Relaxed structures from a DFT study of the reaction MoOCl4* → MoCl4* + O* on Mo(110) precovered with 10.7 H per nm²

They can include metastable forms and reference structures, such as a clean host or a free molecule. Learned potentials proposed many of the starting structures, and made any amorphous part.

A slab (H12Mo64), relaxed in rev-vdW-DF2 with the first 32 atoms held:
76
Lattice="10.9074 0 0 -3.6358 10.2836 0 0 0 25" pbc="T T F"
Mo 0 0 6
Mo 2.727 0 6
Mo 5.454 0 6
Mo 8.181 0 6
Mo -0.909 2.571 6
Mo 1.818 2.571 6
Mo 4.545 2.571 6
Mo 7.272 2.571 6
Mo -1.818 5.142 6
Mo 0.909 5.142 6
Mo 3.636 5.142 6
Mo 6.363 5.142 6
Mo -2.727 7.713 6
Mo 0 7.713 6
Mo 2.727 7.713 6
Mo 5.454 7.713 6
Mo 0.909 1.285 8.226
Mo 3.636 1.285 8.226
Mo 6.363 1.285 8.226
Mo 9.089 1.285 8.226
Mo 0 3.856 8.226
Mo 2.727 3.856 8.226
Mo 5.454 3.856 8.226
Mo 8.181 3.856 8.226
Mo -0.909 6.427 8.226
Mo 1.818 6.427 8.226
Mo 4.545 6.427 8.226
Mo 7.272 6.427 8.226
Mo -1.818 8.998 8.226
Mo 0.909 8.998 8.226
Mo 3.636 8.998 8.226
Mo 6.363 8.998 8.226
Mo 4.55 2.568 10.445
Mo 7.258 2.567 10.448
Mo 2.723 -0.001 10.463
Mo 5.455 0.001 10.462
Mo 8.184 0.003 10.466
Mo -0.902 2.567 10.461
Mo 1.817 2.564 10.474
Mo -1.804 5.134 10.454
Mo 0.913 5.147 10.456
Mo 3.641 5.127 10.469
Mo 6.367 5.134 10.457
Mo -2.714 7.708 10.458
Mo 0.003 7.716 10.466
Mo 2.735 7.714 10.461
Mo 5.457 7.714 10.453
Mo -3.632 10.274 10.459
Mo 3.665 1.277 12.613
Mo 6.328 1.297 12.607
Mo 9.057 1.277 12.608
Mo 2.776 3.843 12.617
Mo 5.521 3.837 12.633
Mo 8.199 3.849 12.62
Mo 7.325 6.406 12.64
Mo 0.921 8.968 12.639
Mo 6.382 8.961 12.64
Mo 0.924 1.31 12.687
Mo -0.015 3.802 12.68
Mo -0.897 6.404 12.658
Mo 1.879 6.424 12.656
Mo 4.614 6.433 12.662
Mo -1.789 8.972 12.677
Mo 3.621 8.988 12.677
H 1.319 4.808 13.622
H 10.375 0.329 13.663
H 2.236 0.367 13.741
H 7.62 0.382 13.714
H 3.255 5.547 13.703
H 5.897 5.496 13.744
H -1.299 4.73 13.772
H -0.523 8.059 13.768
H 2.172 8.104 13.783
H 4.912 8.092 13.763
H 7.666 8.068 13.751
H 0.472 2.568 14.02
